Relaxed structures from a DFT study of a neutral Ge atom on Ga's site in H-covered GaN(0001)

They can include metastable forms and reference structures, such as a clean host or a free molecule. Learned potentials proposed many of the starting structures, and made any amorphous part.

A slab (B3F9Ga59GeH18N60), relaxed in r2SCAN+rVV10 with the first 45 atoms held:
150
Lattice="11.0051 0 0 -5.5026 9.5307 0 0 0 27.5" pbc="T T F"
F 0.544 0.077 6
F 2.546 1.078 6
F 7.915 2.021 6
F 6.047 3.254 6
F 8.049 4.255 6
F 2.412 5.198 6
F 0.545 6.431 6
F 2.546 7.432 6
F -3.091 8.375 6
B 1.834 0 6.457
B 7.337 3.177 6.457
B 1.834 6.354 6.457
H 7.337 0 6.987
H -0.917 1.588 6.987
H 4.586 1.588 6.987
H 1.834 3.177 6.987
H -0.917 4.765 6.987
H 4.585 4.765 6.987
H -3.668 6.354 6.987
H -0.917 7.942 6.987
H 4.585 7.942 6.987
N 1.834 0 7.997
N 7.337 0 7.997
N -0.917 1.588 7.997
N 4.586 1.588 7.997
N 1.834 3.177 7.997
N 7.337 3.177 7.997
N -0.917 4.765 7.997
N 4.585 4.765 7.997
N -3.668 6.354 7.997
N 1.834 6.354 7.997
N -0.917 7.942 7.997
N 4.585 7.942 7.997
Ga 3.668 0 8.635
Ga 9.171 0 8.635
Ga 0.917 1.588 8.635
Ga 6.42 1.588 8.635
Ga -1.834 3.177 8.635
Ga 3.668 3.177 8.635
Ga 0.917 4.765 8.635
Ga 6.42 4.765 8.635
Ga -1.834 6.354 8.635
Ga 3.668 6.354 8.635
Ga -4.585 7.942 8.635
Ga 0.917 7.942 8.635
N 3.676 0.003 10.584
N 9.172 0 10.572
N 0.915 1.595 10.585
N 6.412 1.584 10.585
N -1.828 3.177 10.578
N 3.669 3.177 10.571
N 0.915 4.758 10.585
N 6.412 4.769 10.585
N -1.833 6.354 10.572
N 3.676 6.351 10.584
N 0.913 7.946 10.579
N 6.416 7.938 10.579
Ga -0.919 1.591 11.234
Ga 4.584 1.588 11.218
Ga 1.835 3.176 11.213
Ga 7.341 3.177 11.218
Ga -0.919 4.763 11.234
Ga 4.584 4.766 11.218
Ga -3.67 6.355 11.229
Ga 1.834 6.357 11.219
Ga -0.916 7.944 11.234
Ga 4.587 7.941 11.234
Ga -3.669 9.528 11.219
Ga 1.833 9.529 11.229
N 7.33 0.007 13.168
N -0.909 1.593 13.178
N 4.555 1.639 13.197
N 1.893 3.177 13.188
N 7.343 3.178 13.169
N 4.555 4.716 13.197
N -0.909 4.762 13.178
N 7.33 6.348 13.168
N 1.835 6.358 13.169
N 4.582 7.931 13.178
N -0.921 7.955 13.178
N -3.667 9.528 13.169
Ga 9.167 0 13.827
Ga 0.915 1.571 13.831
Ga 6.442 1.594 13.832
Ga -1.829 3.178 13.844
Ge 3.665 3.177 13.824
Ga 0.916 4.784 13.831
Ga 6.442 4.761 13.832
Ga -1.838 6.355 13.827
Ga 3.652 6.368 13.849
Ga 0.916 7.95 13.827
Ga 6.419 7.935 13.827
Ga -1.851 9.518 13.849
N 3.664 3.177 15.699
N 3.666 0 15.795
N 0.921 1.59 15.761
N 6.424 1.585 15.761
N -1.834 3.176 15.796
N 0.921 4.763 15.761
N 6.424 4.767 15.761
N -1.839 6.355 15.762
N 3.666 6.353 15.795
N -4.583 7.937 15.763
N 0.919 7.946 15.763
N 3.663 9.529 15.762
Ga 4.609 1.595 16.416
Ga 10.098 1.563 16.421
Ga 7.313 3.177 16.426
Ga -0.907 4.79 16.421
Ga 4.609 4.759 16.416
Ga 1.805 6.357 16.426
Ga -0.902 7.916 16.423
Ga 4.601 7.968 16.423
Ga -3.698 9.527 16.427
Ga 1.812 3.177 16.452
Ga -3.666 6.357 16.46
Ga 1.837 9.527 16.46
N 1.811 0 18.376
N 7.337 0.002 18.368
N -0.903 1.569 18.373
N 4.594 1.614 18.356
N 1.842 3.177 18.351
N 7.317 3.177 18.377
N 4.593 4.741 18.356
N -0.903 4.786 18.373
N -3.669 6.353 18.368
N 1.811 6.355 18.376
N -0.906 7.925 18.375
N 4.597 7.961 18.376
Ga 3.668 0.001 18.702
Ga -1.831 3.178 18.695
Ga 3.668 6.354 18.702
Ga 9.147 0.001 19.13
Ga 0.932 1.61 19.124
Ga 6.43 1.569 19.124
Ga 3.646 3.178 19.121
Ga 0.932 4.744 19.124
Ga 6.43 4.786 19.124
Ga -1.858 6.354 19.13
Ga -4.573 7.92 19.132
Ga 0.929 7.965 19.132
H 9.175 0.006 20.677
H 0.925 1.606 20.671
H 6.392 1.59 20.671
H 3.672 3.177 20.666
H 0.926 4.748 20.671
H 6.392 4.764 20.671
H -1.831 6.348 20.677
H -4.586 7.945 20.679
H 0.916 7.939 20.679

A slab (B3F9Ga59GeH18N60, net moment 1 μB), relaxed in r2SCAN+rVV10 with the first 45 atoms held:
150
Lattice="11.0051 0 0 -5.5026 9.5307 0 0 0 27.5" pbc="T T F"
F 0.544 0.077 6
F 2.546 1.078 6
F 7.915 2.021 6
F 6.047 3.254 6
F 8.049 4.255 6
F 2.412 5.198 6
F 0.545 6.431 6
F 2.546 7.432 6
F -3.091 8.375 6
B 1.834 0 6.457
B 7.337 3.177 6.457
B 1.834 6.354 6.457
H 7.337 0 6.987
H -0.917 1.588 6.987
H 4.586 1.588 6.987
H 1.834 3.177 6.987
H -0.917 4.765 6.987
H 4.585 4.765 6.987
H -3.668 6.354 6.987
H -0.917 7.942 6.987
H 4.585 7.942 6.987
N 1.834 0 7.997
N 7.337 0 7.997
N -0.917 1.588 7.997
N 4.586 1.588 7.997
N 1.834 3.177 7.997
N 7.337 3.177 7.997
N -0.917 4.765 7.997
N 4.585 4.765 7.997
N -3.668 6.354 7.997
N 1.834 6.354 7.997
N -0.917 7.942 7.997
N 4.585 7.942 7.997
Ga 3.668 0 8.635
Ga 9.171 0 8.635
Ga 0.917 1.588 8.635
Ga 6.42 1.588 8.635
Ga -1.834 3.177 8.635
Ga 3.668 3.177 8.635
Ga 0.917 4.765 8.635
Ga 6.42 4.765 8.635
Ga -1.834 6.354 8.635
Ga 3.668 6.354 8.635
Ga -4.585 7.942 8.635
Ga 0.917 7.942 8.635
N 3.675 0 10.573
N 9.171 0 10.568
N 0.916 1.59 10.581
N 6.412 1.583 10.581
N -1.828 3.177 10.576
N 3.67 3.173 10.573
N 0.914 4.76 10.576
N 6.416 4.771 10.576
N -1.832 6.357 10.572
N 3.675 6.354 10.576
N 0.909 7.948 10.581
N 6.419 7.94 10.581
Ga 1.838 0 11.201
Ga 7.338 0 11.231
Ga -0.918 1.59 11.234
Ga 4.584 1.584 11.218
Ga 1.831 3.179 11.231
Ga 7.338 3.178 11.218
Ga -0.916 4.762 11.234
Ga 4.586 4.768 11.234
Ga 1.835 6.353 11.218
Ga 7.334 6.352 11.231
Ga -0.919 7.947 11.218
Ga 4.585 7.94 11.234
N 1.897 0 13.174
N 7.34 0 13.161
N 4.553 1.535 13.182
N -0.907 1.586 13.169
N 1.834 3.179 13.161
N 7.33 3.169 13.16
N -0.922 4.777 13.169
N 4.581 4.754 13.169
N -3.668 6.352 13.161
N 1.827 6.362 13.16
N 4.595 7.945 13.169
N -0.949 7.996 13.182
Ge 3.667 0 13.832
Ga 9.173 0 13.832
Ga 0.918 1.606 13.838
Ga 6.437 1.58 13.838
Ga 3.651 3.186 13.843
Ga 9.169 3.177 13.839
Ga 0.917 4.769 13.827
Ga 6.419 4.762 13.827
Ga -1.851 6.345 13.843
Ga 3.667 6.354 13.839
Ga 6.421 7.925 13.838
Ga 0.934 7.951 13.838
N 3.668 0 15.69
N 0.919 4.762 15.749
N 6.422 4.769 15.749
N 9.167 0 15.752
N 0.927 1.588 15.751
N 6.415 1.58 15.751
N -1.835 3.177 15.777
N 3.663 3.169 15.754
N -1.839 6.362 15.754
N 3.668 6.354 15.777
N -4.576 7.943 15.751
N 0.912 7.95 15.751
Ga -0.9 1.564 16.417
Ga 7.306 3.175 16.417
Ga 4.599 4.738 16.417
Ga -0.904 4.793 16.417
Ga 1.804 6.356 16.417
Ga 4.603 7.967 16.417
Ga 1.818 0 16.455
Ga 7.336 0 16.463
Ga 4.593 1.601 16.454
Ga 1.834 3.177 16.464
Ga -3.669 6.354 16.464
Ga -0.909 7.93 16.454
N 1.824 0 18.347
N 4.59 1.596 18.346
N -0.913 7.935 18.347
N 7.334 0 18.358
N 10.095 1.568 18.356
N 1.835 3.175 18.359
N 7.315 3.181 18.356
N 4.599 4.749 18.356
N -0.903 4.782 18.356
N -3.668 6.355 18.358
N 1.813 6.35 18.356
N 4.593 7.963 18.356
Ga -1.834 3.177 18.654
Ga 3.668 6.354 18.654
Ga 3.668 0 19.103
Ga 9.139 0 19.12
Ga 0.944 1.587 19.114
Ga 6.404 1.566 19.114
Ga 3.656 3.152 19.113
Ga 0.932 4.739 19.12
Ga 6.435 4.793 19.12
Ga -1.846 6.379 19.113
Ga -4.558 7.944 19.114
Ga 0.901 7.965 19.114
H 9.178 0 20.664
H 0.88 1.598 20.658
H 6.445 1.616 20.657
H 3.679 3.213 20.657
H 0.914 4.772 20.664
H 6.416 4.759 20.664
H -1.824 6.318 20.657
H 0.943 7.915 20.657
H 6.383 7.933 20.658

A slab (B3F9Ga59GeH18N60), relaxed in r2SCAN+rVV10 with the first 45 atoms held:
150
Lattice="11.0051 0 0 -5.5026 9.5307 0 0 0 27.5" pbc="T T F"
F 0.544 0.077 6
F 2.546 1.078 6
F 7.915 2.021 6
F 6.047 3.254 6
F 8.049 4.255 6
F 2.412 5.198 6
F 0.545 6.431 6
F 2.546 7.432 6
F -3.091 8.375 6
B 1.834 0 6.457
B 7.337 3.177 6.457
B 1.834 6.354 6.457
H 7.337 0 6.987
H -0.917 1.588 6.987
H 4.586 1.588 6.987
H 1.834 3.177 6.987
H -0.917 4.765 6.987
H 4.585 4.765 6.987
H -3.668 6.354 6.987
H -0.917 7.942 6.987
H 4.585 7.942 6.987
N 1.834 0 7.997
N 7.337 0 7.997
N -0.917 1.588 7.997
N 4.586 1.588 7.997
N 1.834 3.177 7.997
N 7.337 3.177 7.997
N -0.917 4.765 7.997
N 4.585 4.765 7.997
N -3.668 6.354 7.997
N 1.834 6.354 7.997
N -0.917 7.942 7.997
N 4.585 7.942 7.997
Ga 3.668 0 8.635
Ga 9.171 0 8.635
Ga 0.917 1.588 8.635
Ga 6.42 1.588 8.635
Ga -1.834 3.177 8.635
Ga 3.668 3.177 8.635
Ga 0.917 4.765 8.635
Ga 6.42 4.765 8.635
Ga -1.834 6.354 8.635
Ga 3.668 6.354 8.635
Ga -4.585 7.942 8.635
Ga 0.917 7.942 8.635
N 3.675 0 10.579
N 9.171 0 10.571
N 0.915 1.59 10.585
N 6.413 1.583 10.585
N -1.828 3.177 10.58
N 3.67 3.174 10.576
N 0.913 4.76 10.579
N 6.415 4.77 10.579
N -1.832 6.357 10.576
N 3.675 6.354 10.58
N 0.91 7.947 10.585
N 6.418 7.94 10.585
Ga 1.837 0 11.2
Ga 7.339 0 11.23
Ga -0.919 1.59 11.234
Ga 4.584 1.585 11.217
Ga 1.831 3.179 11.23
Ga 7.338 3.178 11.218
Ga -0.916 4.762 11.234
Ga 4.586 4.769 11.234
Ga 1.836 6.352 11.218
Ga 7.334 6.351 11.23
Ga -0.918 7.946 11.217
Ga 4.584 7.94 11.234
N 1.895 0.001 13.189
N 7.342 0 13.169
N 4.555 1.538 13.196
N -0.909 1.587 13.178
N 1.834 3.18 13.169
N 7.332 3.171 13.17
N -0.921 4.776 13.178
N 4.582 4.757 13.178
N 1.829 6.362 13.17
N 7.336 6.351 13.169
N 4.594 7.945 13.178
N -0.948 7.995 13.196
Ge 3.667 0.001 13.831
Ga 9.174 0 13.831
Ga 0.916 1.61 13.833
Ga 6.441 1.581 13.833
Ga -1.836 3.178 13.839
Ga 3.65 3.19 13.837
Ga 0.917 4.77 13.827
Ga 6.419 4.761 13.827
Ga -1.853 6.342 13.837
Ga 3.667 6.354 13.839
Ga 6.419 7.922 13.833
Ga 0.939 7.951 13.833
N 3.668 0 15.717
N 9.166 0 15.765
N 0.921 1.593 15.762
N 6.422 1.582 15.762
N -1.835 3.176 15.793
N 3.661 3.176 15.765
N 0.919 4.762 15.763
N 6.422 4.768 15.763
N -1.841 6.354 15.765
N 3.668 6.353 15.793
N -4.582 7.937 15.762
N 0.92 7.948 15.762
Ga 1.791 0 16.418
Ga 4.607 1.625 16.418
Ga 10.098 1.566 16.421
Ga 7.312 3.179 16.421
Ga 4.6 4.745 16.421
Ga -0.902 4.785 16.421
Ga 1.809 6.351 16.421
Ga -0.896 7.905 16.418
Ga 4.596 7.964 16.421
Ga 7.341 0 16.462
Ga 1.831 3.181 16.462
Ga 7.334 6.35 16.462
N 1.82 0 18.359
N 7.339 0.001 18.369
N -0.904 1.57 18.374
N 4.593 1.602 18.359
N 1.833 3.179 18.369
N 7.314 3.176 18.375
N 4.596 4.745 18.374
N -0.906 4.787 18.375
N 1.811 6.356 18.375
N 7.336 6.353 18.369
N -0.91 7.931 18.358
N 4.599 7.963 18.375
Ga 3.669 0.001 18.729
Ga -1.834 3.178 18.695
Ga 3.669 6.355 18.696
Ga 9.149 0.001 19.131
Ga 0.931 1.61 19.124
Ga 6.431 1.567 19.124
Ga 3.644 3.176 19.124
Ga 0.928 4.747 19.131
Ga 6.431 4.785 19.131
Ga -1.859 6.356 19.124
Ga -4.571 7.922 19.124
Ga 0.928 7.965 19.124
H 9.174 0.001 20.678
H 0.927 1.566 20.671
H 6.396 1.591 20.671
H 3.683 3.158 20.67
H 0.916 4.768 20.678
H 6.418 4.763 20.678
H -1.82 6.373 20.67
H 0.893 7.94 20.671
H -4.576 7.964 20.67
